Relaxed structures from a DFT study of the reaction Si (adatom) + Ga (top layer) → Si (top layer) + Ga (adatom) (incorporation of an adatom) on clean GaP(110)

They can include metastable forms, forms that only their symmetry keeps from distorting, and reference structures, such as a clean host or a free molecule. Many lattices were held, and may come from another functional. Learned potentials proposed many of the starting structures, and made any amorphous part.

A slab (30 Ga, 12 H, 30 P and 1 Si atoms), relaxed in r2SCAN+rVV10 with the first 24 atoms held:
73
Lattice="11.5332 0 0 0 10.8736 0 0 0 25" pbc="T T F"
H 1.922 3.625 6
H 5.767 3.625 6
H 9.611 3.625 6
H 1.922 9.062 6
H 5.767 9.062 6
H 9.611 9.062 6
H 0 0.534 6.114
H 3.844 0.534 6.114
H 7.689 0.534 6.114
H 0 5.97 6.114
H 3.844 5.97 6.114
H 7.689 5.97 6.114
P 0 1.359 7.282
P 3.844 1.359 7.282
P 7.689 1.359 7.282
Ga 1.922 2.718 7.282
Ga 5.767 2.718 7.282
Ga 9.611 2.718 7.282
P 0 6.796 7.282
P 3.844 6.796 7.282
P 7.689 6.796 7.282
Ga 1.922 8.155 7.282
Ga 5.767 8.155 7.282
Ga 9.611 8.155 7.282
P 1.919 4.011 9.216
P 5.769 4.013 9.215
P 9.611 4.005 9.224
Ga 3.844 5.368 9.173
Ga 7.693 5.371 9.177
Ga 11.529 5.37 9.176
P 1.919 9.45 9.219
P 5.77 9.45 9.219
P 9.61 9.453 9.217
Ga 3.845 10.804 9.168
Ga 7.69 10.813 9.183
Ga 11.531 10.812 9.183
P 3.843 1.299 11.094
P 7.689 1.268 11.14
P 11.53 1.267 11.143
Ga 1.9 2.646 11.12
Ga 5.785 2.647 11.117
Ga 9.61 2.64 11.13
P 3.842 6.724 11.109
P 7.703 6.717 11.12
P 11.516 6.716 11.12
Ga 1.907 8.075 11.112
Ga 5.779 8.074 11.111
Ga 9.61 8.108 11.129
P 1.906 4.018 13.018
P 5.774 4.02 13.014
Ga 3.843 10.75 12.964
P 9.605 4.01 13.062
Ga 3.84 5.366 13.058
Ga 7.685 5.383 13.096
Ga 11.527 5.38 13.094
P 1.902 9.439 13.054
P 5.782 9.437 13.053
P 9.608 9.486 13.07
Ga 0.006 10.861 13.166
Ga 7.676 10.859 13.16
Ga 9.6 2.292 14.639
Ga 1.908 7.673 14.566
Ga 5.769 7.673 14.567
Ga 9.606 7.713 14.562
Ga 1.838 2.509 14.81
Ga 5.831 2.507 14.802
P 3.832 1.145 14.954
P 3.839 6.521 15.138
P 0 1.162 15.23
P 7.669 1.159 15.225
P 7.695 6.555 15.166
P 11.517 6.553 15.164
Si 3.84 3.115 16.129

A slab (30 Ga, 12 H, 30 P and 1 Si atoms), relaxed in r2SCAN+rVV10 with the first 24 atoms held:
73
Lattice="11.5332 0 0 0 10.8736 0 0 0 25" pbc="T T F"
H 1.922 3.625 6
H 5.767 3.625 6
H 9.611 3.625 6
H 1.922 9.062 6
H 5.767 9.062 6
H 9.611 9.062 6
H 0 0.534 6.114
H 3.844 0.534 6.114
H 7.689 0.534 6.114
H 0 5.97 6.114
H 3.844 5.97 6.114
H 7.689 5.97 6.114
P 0 1.359 7.282
P 3.844 1.359 7.282
P 7.689 1.359 7.282
Ga 1.922 2.718 7.282
Ga 5.767 2.718 7.282
Ga 9.611 2.718 7.282
P 0 6.796 7.282
P 3.844 6.796 7.282
P 7.689 6.796 7.282
Ga 1.922 8.155 7.282
Ga 5.767 8.155 7.282
Ga 9.611 8.155 7.282
P 1.923 4.006 9.224
P 5.767 4.006 9.224
P 9.611 4.004 9.225
Ga 0 5.365 9.174
Ga 3.845 5.368 9.178
Ga 7.689 5.365 9.174
P 1.926 9.457 9.213
P 5.763 9.458 9.213
P 9.61 9.453 9.214
Ga 0 10.813 9.177
Ga 3.844 10.817 9.18
Ga 7.688 10.814 9.178
P 3.844 1.279 11.135
P 7.691 1.271 11.128
P 11.532 1.27 11.127
Ga 1.919 2.642 11.13
Ga 5.77 2.642 11.131
Ga 9.611 2.635 11.134
P 0.015 6.729 11.103
P 3.844 6.705 11.122
P 7.671 6.728 11.103
Ga 1.936 8.09 11.107
Ga 5.751 8.091 11.107
Ga 9.61 8.068 11.097
P 9.611 4.102 12.976
P 9.611 9.413 13.035
P 1.925 9.457 13.04
P 5.763 9.459 13.04
P 1.912 4.021 13.062
P 5.775 4.021 13.062
Ga 0.01 5.427 13.089
Ga 3.843 5.377 13.112
Ga 7.677 5.426 13.09
Ga 3.844 10.825 13.117
Ga 7.716 10.781 13.081
Ga 11.506 10.78 13.079
Ga 1.912 2.305 14.643
Ga 5.774 2.307 14.644
Ga 1.925 7.712 14.566
Ga 5.76 7.713 14.564
Ga 9.611 7.687 14.58
Ga 9.613 2.925 14.923
P 7.794 1.201 15.011
P 11.427 1.196 15.013
P 3.844 1.13 15.195
P 0.009 6.565 15.174
P 3.843 6.57 15.167
P 7.677 6.568 15.172
Si 9.609 1.353 16.65

A slab (30 Ga, 12 H, 30 P and 1 Si atoms), relaxed in r2SCAN+rVV10 with the first 24 atoms held:
73
Lattice="11.5332 0 0 0 10.8736 0 0 0 25" pbc="T T F"
H 1.922 3.625 6
H 5.767 3.625 6
H 9.611 3.625 6
H 1.922 9.062 6
H 5.767 9.062 6
H 9.611 9.062 6
H 0 0.534 6.114
H 3.844 0.534 6.114
H 7.689 0.534 6.114
H 0 5.97 6.114
H 3.844 5.97 6.114
H 7.689 5.97 6.114
P 0 1.359 7.282
P 3.844 1.359 7.282
P 7.689 1.359 7.282
Ga 1.922 2.718 7.282
Ga 5.767 2.718 7.282
Ga 9.611 2.718 7.282
P 0 6.796 7.282
P 3.844 6.796 7.282
P 7.689 6.796 7.282
Ga 1.922 8.155 7.282
Ga 5.767 8.155 7.282
Ga 9.611 8.155 7.282
P 1.922 3.998 9.231
P 5.76 4.01 9.214
P 9.616 4.009 9.215
Ga 0.005 5.373 9.18
Ga 3.837 5.373 9.18
Ga 7.688 5.363 9.156
P 1.921 9.451 9.219
P 5.76 9.456 9.216
P 9.616 9.456 9.216
Ga 0.004 10.812 9.184
Ga 3.839 10.811 9.183
Ga 7.688 10.804 9.173
P 7.687 1.262 11.11
Ga 1.92 2.616 11.132
Ga 5.745 2.604 11.089
Ga 9.628 2.605 11.091
P 0.013 6.738 11.121
P 3.826 6.738 11.121
P 7.686 6.778 11.053
Ga 5.739 8.111 11.127
Ga 9.633 8.111 11.128
P 0 1.238 11.157
P 3.84 1.237 11.155
Ga 1.919 8.138 11.155
Ga 7.686 5.305 12.857
P 1.92 4.011 13.04
P 5.75 3.991 12.961
P 9.622 3.991 12.964
Ga 3.846 5.361 13.058
Ga 11.527 5.361 13.059
P 5.779 9.439 13.103
P 9.593 9.438 13.105
P 1.919 9.515 13.119
Ga 7.687 10.862 13.117
Ga 3.877 0.008 13.232
Ga 11.495 0.008 13.232
Ga 5.686 7.625 14.557
Ga 9.683 7.623 14.56
Ga 1.918 7.706 14.563
Ga 1.918 2.327 14.655
Ga 5.83 2.598 14.877
Ga 9.54 2.595 14.879
P 7.684 6.417 15.006
P 7.684 1.171 15.116
P 3.898 1.283 15.239
P 11.473 1.282 15.24
P 0.036 6.491 15.17
P 3.802 6.492 15.169
Si 7.684 4.086 15.856

A slab (30 Ga, 12 H, 30 P and 1 Si atoms), relaxed in r2SCAN+rVV10 with the first 24 atoms held:
73
Lattice="11.5332 0 0 0 10.8736 0 0 0 25" pbc="T T F"
H 1.922 3.625 6
H 5.767 3.625 6
H 9.611 3.625 6
H 1.922 9.062 6
H 5.767 9.062 6
H 9.611 9.062 6
H 0 0.534 6.114
H 3.844 0.534 6.114
H 7.689 0.534 6.114
H 0 5.97 6.114
H 3.844 5.97 6.114
H 7.689 5.97 6.114
P 0 1.359 7.282
P 3.844 1.359 7.282
P 7.689 1.359 7.282
Ga 1.922 2.718 7.282
Ga 5.767 2.718 7.282
Ga 9.611 2.718 7.282
P 0 6.796 7.282
P 3.844 6.796 7.282
P 7.689 6.796 7.282
Ga 1.922 8.155 7.282
Ga 5.767 8.155 7.282
Ga 9.611 8.155 7.282
P 1.915 4.006 9.23
P 5.767 4.004 9.201
P 9.62 4.005 9.231
Ga 0 5.382 9.189
Ga 3.846 5.364 9.165
Ga 7.688 5.364 9.165
P 1.916 9.451 9.224
P 5.768 9.473 9.199
P 9.618 9.45 9.224
Ga 0.001 10.815 9.185
Ga 3.832 10.812 9.182
Ga 7.703 10.813 9.182
P 3.829 1.258 11.134
P 7.707 1.258 11.134
Ga 1.911 2.622 11.126
Ga 5.769 2.596 11.069
Ga 9.626 2.622 11.13
P -0.001 6.747 11.14
P 3.844 6.759 11.078
P 7.689 6.758 11.078
Ga 1.926 8.117 11.15
Ga 5.767 8.131 11.099
P 0.002 1.218 11.175
Ga 9.605 8.117 11.15
P 5.768 3.971 12.91
Ga 3.892 5.328 12.939
Ga 7.643 5.33 12.941
P 1.928 4.024 13.035
P 9.607 4.024 13.038
P 5.767 9.572 13.011
Ga 0.002 5.361 13.073
Ga 3.859 0.086 13.232
Ga 7.675 0.085 13.231
P 1.989 9.421 13.152
P 9.545 9.421 13.151
Ga 0.001 10.751 13.203
Ga 5.769 7.824 14.45
Ga 1.946 2.292 14.605
Ga 9.585 2.291 14.607
Ga 1.915 7.614 14.646
Ga 9.622 7.615 14.645
Ga 5.766 2.946 15.031
P 4.009 6.478 15.053
P 7.531 6.48 15.054
P 0 1.171 15.177
P 3.933 1.345 15.218
P 7.599 1.344 15.218
P 0.001 6.44 15.226
Si 5.765 5.164 16.415

A slab (30 Ga, 12 H, 30 P and 1 Si atoms), relaxed in r2SCAN+rVV10 with the first 24 atoms held:
73
Lattice="11.5332 0 0 0 10.8736 0 0 0 25" pbc="T T F"
H 1.922 3.625 6
H 5.767 3.625 6
H 9.611 3.625 6
H 1.922 9.062 6
H 5.767 9.062 6
H 9.611 9.062 6
H 0 0.534 6.114
H 3.844 0.534 6.114
H 7.689 0.534 6.114
H 0 5.97 6.114
H 3.844 5.97 6.114
H 7.689 5.97 6.114
P 0 1.359 7.282
P 3.844 1.359 7.282
P 7.689 1.359 7.282
Ga 1.922 2.718 7.282
Ga 5.767 2.718 7.282
Ga 9.611 2.718 7.282
P 0 6.796 7.282
P 3.844 6.796 7.282
P 7.689 6.796 7.282
Ga 1.922 8.155 7.282
Ga 5.767 8.155 7.282
Ga 9.611 8.155 7.282
P 1.919 4.013 9.221
P 5.767 4.011 9.208
P 9.615 4.014 9.221
Ga 0 5.381 9.184
Ga 3.846 5.37 9.172
Ga 7.687 5.37 9.172
P 1.921 9.446 9.223
P 9.612 9.446 9.223
P 5.767 9.457 9.211
Ga 0 10.809 9.181
Ga 3.839 10.808 9.175
Ga 7.695 10.808 9.175
P 0 1.258 11.141
P 3.837 1.27 11.115
P 7.697 1.27 11.115
Ga 1.918 2.639 11.116
Ga 5.767 2.616 11.086
Ga 9.616 2.639 11.116
P 0 6.736 11.132
P 3.85 6.722 11.114
P 7.683 6.722 11.113
Ga 1.932 8.099 11.139
Ga 5.766 8.1 11.11
Ga 9.602 8.099 11.14
P 5.766 3.941 12.998
P 1.924 4.03 13.035
P 9.609 4.03 13.035
Ga 3.881 5.346 13.049
Ga 7.652 5.346 13.047
P 5.767 9.502 13.032
Ga 0 5.381 13.091
P 1.957 9.466 13.09
P 9.577 9.466 13.091
Ga 0 10.801 13.138
Ga 3.869 0.027 13.151
Ga 7.665 0.026 13.151
Ga 5.766 7.747 14.516
Ga 1.948 2.301 14.589
Ga 9.581 2.3 14.589
Ga 1.914 7.68 14.576
Ga 9.618 7.679 14.577
Si 5.765 2.793 14.969
P 3.978 1.317 15.123
P 7.552 1.318 15.123
P 3.892 6.539 15.118
P 7.641 6.538 15.116
P 11.531 1.158 15.163
P 0 6.532 15.181
Ga 5.768 4.886 16.747

A slab (30 Ga, 12 H, 30 P and 1 Si atoms), relaxed in r2SCAN+rVV10 with the first 24 atoms held:
73
Lattice="11.5332 0 0 0 10.8736 0 0 0 25" pbc="T T F"
H 1.922 3.625 6
H 5.767 3.625 6
H 9.611 3.625 6
H 1.922 9.062 6
H 5.767 9.062 6
H 9.611 9.062 6
H 0 0.534 6.114
H 3.844 0.534 6.114
H 7.689 0.534 6.114
H 0 5.97 6.114
H 3.844 5.97 6.114
H 7.689 5.97 6.114
P 0 1.359 7.282
P 3.844 1.359 7.282
P 7.689 1.359 7.282
Ga 1.922 2.718 7.282
Ga 5.767 2.718 7.282
Ga 9.611 2.718 7.282
P 0 6.796 7.282
P 3.844 6.796 7.282
P 7.689 6.796 7.282
Ga 1.922 8.155 7.282
Ga 5.767 8.155 7.282
Ga 9.611 8.155 7.282
P 1.916 4.012 9.22
P 5.769 4.014 9.215
P 9.614 4.007 9.224
Ga 3.841 5.366 9.164
Ga 7.694 5.37 9.178
Ga 11.53 5.379 9.183
P 1.917 9.449 9.218
P 9.61 9.444 9.227
P 5.771 9.454 9.211
Ga 3.841 10.802 9.16
Ga 7.695 10.808 9.179
Ga 11.529 10.812 9.188
P 0.001 1.261 11.149
P 3.839 1.271 11.083
P 7.698 1.265 11.13
Ga 1.913 2.633 11.116
Ga 5.776 2.609 11.088
Ga 9.618 2.638 11.126
P 3.846 6.747 11.083
P 7.695 6.707 11.132
P 11.519 6.728 11.134
Ga 1.902 8.097 11.128
Ga 5.791 8.088 11.104
Ga 9.6 8.118 11.161
P 5.762 3.946 13.007
P 1.921 3.986 13.029
P 9.616 4.021 13.047
Ga 3.845 5.34 12.962
P 5.775 9.457 13.036
Ga 3.853 10.827 13.044
Ga 7.674 5.349 13.097
Ga 0.019 5.366 13.092
P 1.923 9.462 13.072
P 9.595 9.518 13.108
Ga 0.012 0.005 13.194
Ga 7.646 0.029 13.175
Ga 5.846 7.689 14.521
Ga 1.881 7.681 14.556
Ga 9.622 7.712 14.56
Ga 9.587 2.333 14.65
Ga 1.985 2.496 14.885
Si 5.65 2.642 14.883
P 3.949 1.169 15.006
P 3.874 6.548 15.044
P 0.014 1.22 15.233
P 7.533 1.337 15.177
P 7.716 6.533 15.166
P 11.524 6.537 15.173
Ga 3.797 4.055 15.995

A slab (30 Ga, 12 H, 30 P and 1 Si atoms), relaxed in r2SCAN+rVV10 with the first 24 atoms held:
73
Lattice="11.5332 0 0 0 10.8736 0 0 0 25" pbc="T T F"
H 1.922 3.625 6
H 5.767 3.625 6
H 9.611 3.625 6
H 1.922 9.062 6
H 5.767 9.062 6
H 9.611 9.062 6
H 0 0.534 6.114
H 3.844 0.534 6.114
H 7.689 0.534 6.114
H 0 5.97 6.114
H 3.844 5.97 6.114
H 7.689 5.97 6.114
P 0 1.359 7.282
P 3.844 1.359 7.282
P 7.689 1.359 7.282
Ga 1.922 2.718 7.282
Ga 5.767 2.718 7.282
Ga 9.611 2.718 7.282
P 0 6.796 7.282
P 3.844 6.796 7.282
P 7.689 6.796 7.282
Ga 1.922 8.155 7.282
Ga 5.767 8.155 7.282
Ga 9.611 8.155 7.282
P 1.916 4.015 9.223
P 5.766 4.021 9.211
P 9.616 4.015 9.223
Ga 0 5.38 9.184
Ga 3.841 5.37 9.178
Ga 7.691 5.37 9.178
P 1.917 9.442 9.226
P 5.767 9.443 9.213
P 9.616 9.442 9.226
Ga 0 10.813 9.185
Ga 3.841 10.802 9.162
Ga 7.692 10.802 9.162
P 0 1.29 11.136
P 3.846 1.312 11.067
P 7.687 1.313 11.066
Ga 1.922 2.662 11.135
Ga 5.767 2.68 11.131
Ga 9.613 2.663 11.136
P 3.832 6.691 11.137
P 7.702 6.691 11.137
Ga 5.767 8.027 11.078
Ga 1.919 8.073 11.131
Ga 9.614 8.073 11.131
P 0 6.685 11.158
P 5.766 9.434 12.956
P 1.942 9.478 13.048
P 9.589 9.48 13.047
Ga 3.881 10.843 12.992
Ga 7.651 10.845 12.99
P 1.957 3.993 13.11
P 5.766 3.993 13.071
P 9.575 3.993 13.111
Ga -0.001 10.803 13.09
Ga -0.001 5.338 13.157
Ga 3.889 5.413 13.164
Ga 7.644 5.414 13.165
Ga 1.932 7.72 14.569
Ga 9.596 7.722 14.568
Ga 1.914 2.232 14.652
Ga 9.617 2.231 14.652
Ga 5.765 7.946 14.805
P 4.076 1.302 14.954
P 7.456 1.302 14.952
Si 5.765 2.918 15.112
P -0.001 1.042 15.214
P 3.859 6.636 15.196
P 7.671 6.637 15.197
P 11.53 6.599 15.161
Ga 5.766 10.415 15.809

A slab (30 Ga, 12 H, 30 P and 1 Si atoms), relaxed in r2SCAN+rVV10 with the first 24 atoms held:
73
Lattice="11.5332 0 0 0 10.8736 0 0 0 25" pbc="T T F"
H 1.922 3.625 6
H 5.767 3.625 6
H 9.611 3.625 6
H 1.922 9.062 6
H 5.767 9.062 6
H 9.611 9.062 6
H 0 0.534 6.114
H 3.844 0.534 6.114
H 7.689 0.534 6.114
H 0 5.97 6.114
H 3.844 5.97 6.114
H 7.689 5.97 6.114
P 0 1.359 7.282
P 3.844 1.359 7.282
P 7.689 1.359 7.282
Ga 1.922 2.718 7.282
Ga 5.767 2.718 7.282
Ga 9.611 2.718 7.282
P 0 6.796 7.282
P 3.844 6.796 7.282
P 7.689 6.796 7.282
Ga 1.922 8.155 7.282
Ga 5.767 8.155 7.282
Ga 9.611 8.155 7.282
P 1.921 4.013 9.218
P 5.766 4.011 9.218
P 9.612 4.013 9.219
Ga 0 5.374 9.18
Ga 3.845 5.37 9.177
Ga 7.687 5.37 9.177
P 1.922 9.449 9.218
P 5.766 9.449 9.217
P 9.611 9.449 9.219
Ga 0 10.81 9.18
Ga 3.844 10.809 9.173
Ga 7.689 10.809 9.173
P -0.001 1.276 11.13
P 3.844 1.277 11.111
P 7.689 1.277 11.112
Ga 1.922 2.643 11.116
Ga 5.766 2.637 11.118
Ga 9.611 2.644 11.116
P 0 6.719 11.124
P 3.842 6.712 11.123
P 7.691 6.712 11.123
Ga 1.923 8.087 11.121
Ga 5.766 8.075 11.11
Ga 9.61 8.087 11.121
P 1.922 4.029 13.04
P 5.765 4.008 13.025
P 9.608 4.028 13.041
P 5.766 9.44 13.043
Ga 3.853 5.389 13.109
Ga 7.679 5.39 13.108
Ga 11.532 5.388 13.103
P 1.932 9.469 13.053
P 9.601 9.469 13.053
Ga -0.001 10.818 13.112
Ga 3.871 10.825 13.083
Ga 7.662 10.824 13.083
Ga 1.929 2.308 14.595
Ga 9.6 2.307 14.596
Ga 1.922 7.708 14.56
Ga 5.765 7.696 14.573
Ga 9.607 7.707 14.561
Si 5.765 2.78 14.915
P 3.994 1.297 15.003
P 7.535 1.298 15.003
P 11.532 1.139 15.176
P 3.839 6.565 15.172
P 7.691 6.565 15.172
P 11.532 6.572 15.161
Ga 5.769 1.644 17.214

A slab (30 Ga, 12 H, 30 P and 1 Si atoms), relaxed in r2SCAN+rVV10 with the first 24 atoms held:
73
Lattice="11.5332 0 0 0 10.8736 0 0 0 25" pbc="T T F"
H 1.922 3.625 6
H 5.767 3.625 6
H 9.611 3.625 6
H 1.922 9.062 6
H 5.767 9.062 6
H 9.611 9.062 6
H 0 0.534 6.114
H 3.844 0.534 6.114
H 7.689 0.534 6.114
H 0 5.97 6.114
H 3.844 5.97 6.114
H 7.689 5.97 6.114
P 0 1.359 7.282
P 3.844 1.359 7.282
P 7.689 1.359 7.282
Ga 1.922 2.718 7.282
Ga 5.767 2.718 7.282
Ga 9.611 2.718 7.282
P 0 6.796 7.282
P 3.844 6.796 7.282
P 7.689 6.796 7.282
Ga 1.922 8.155 7.282
Ga 5.767 8.155 7.282
Ga 9.611 8.155 7.282
P 1.92 4.007 9.224
P 5.763 4.014 9.216
P 9.617 4.013 9.22
Ga 0.004 5.378 9.183
Ga 3.839 5.371 9.178
Ga 7.691 5.365 9.164
P 1.923 9.445 9.226
P 9.615 9.449 9.218
P 5.761 9.454 9.213
Ga 0.003 10.811 9.188
Ga 3.838 10.81 9.181
Ga 7.691 10.802 9.162
P -0.001 1.264 11.147
P 3.837 1.268 11.133
P 7.692 1.274 11.085
Ga 1.917 2.639 11.127
Ga 5.758 2.616 11.095
Ga 9.618 2.634 11.118
P 0.013 6.727 11.133
P 3.839 6.708 11.133
P 7.686 6.744 11.086
Ga 5.744 8.089 11.108
Ga 9.628 8.095 11.126
Ga 1.933 8.115 11.157
P 1.917 4.021 13.048
P 5.771 3.951 13.016
P 9.611 3.989 13.033
Ga 7.687 5.344 12.973
P 5.758 9.46 13.038
Ga 7.679 10.833 13.047
Ga 3.858 5.352 13.1
Ga 11.515 5.368 13.092
P 1.938 9.517 13.103
P 9.608 9.464 13.068
Ga 3.884 0.03 13.177
Ga 11.521 0.002 13.188
Ga 5.697 7.696 14.528
Ga 1.917 7.714 14.56
Ga 9.655 7.687 14.558
Ga 1.944 2.334 14.654
Ga 9.554 2.493 14.883
Si 5.88 2.643 14.89
P 7.585 1.177 15.01
P 7.666 6.554 15.053
P 11.519 1.212 15.229
P 3.997 1.339 15.181
P 0.013 6.541 15.172
P 3.824 6.539 15.167
Ga 7.736 4.044 16.025

A slab (30 Ga, 12 H, 30 P and 1 Si atoms), relaxed in r2SCAN+rVV10 with the first 24 atoms held:
73
Lattice="11.5332 0 0 0 10.8736 0 0 0 25" pbc="T T F"
H 1.922 3.625 6
H 5.767 3.625 6
H 9.611 3.625 6
H 1.922 9.062 6
H 5.767 9.062 6
H 9.611 9.062 6
H 0 0.534 6.114
H 3.844 0.534 6.114
H 7.689 0.534 6.114
H 0 5.97 6.114
H 3.844 5.97 6.114
H 7.689 5.97 6.114
P 0 1.359 7.282
P 3.844 1.359 7.282
P 7.689 1.359 7.282
Ga 1.922 2.718 7.282
Ga 5.767 2.718 7.282
Ga 9.611 2.718 7.282
P 0 6.796 7.282
P 3.844 6.796 7.282
P 7.689 6.796 7.282
Ga 1.922 8.155 7.282
Ga 5.767 8.155 7.282
Ga 9.611 8.155 7.282
P 1.922 4.031 9.203
P 5.771 4.006 9.227
P 9.605 4.014 9.221
Ga 3.86 5.371 9.177
Ga 7.683 5.376 9.183
Ga 11.522 5.373 9.176
P 1.923 9.441 9.216
P 5.773 9.447 9.223
P 9.603 9.443 9.225
Ga 3.846 10.804 9.169
Ga 7.69 10.815 9.178
Ga 11.531 10.802 9.174
P 0.001 1.303 11.1
P 3.848 1.312 11.083
P 7.691 1.288 11.115
Ga 1.923 2.674 11.096
Ga 9.606 2.66 11.131
P 3.87 6.693 11.135
P 11.508 6.708 11.125
Ga 1.927 8.023 11.081
Ga 5.775 8.08 11.124
Ga 9.587 8.076 11.131
Ga 5.78 2.664 11.157
P 7.679 6.675 11.161
P 1.932 4.119 12.988
P 1.928 9.437 12.957
P 5.766 9.478 13.045
P 9.586 9.479 13.048
Ga 0.006 10.793 13.018
Ga 3.84 10.836 13.009
Ga 7.667 0.001 13.11
P 9.633 3.994 13.098
Ga 11.521 5.439 13.146
P 5.755 3.883 13.16
Ga 7.652 5.314 13.159
Ga 3.923 5.395 13.151
Ga 1.906 2.403 14.477
Ga 9.509 2.228 14.629
Ga 5.776 7.725 14.574
Ga 9.605 7.725 14.568
Ga 1.938 7.873 14.726
P 3.821 1.241 15.025
P 0.07 1.149 15.084
P 7.541 1.181 15.147
Si 5.795 2.762 15.25
P 0.009 6.639 15.188
P 3.852 6.617 15.185
P 7.691 6.58 15.168
Ga 2.157 10.34 15.825
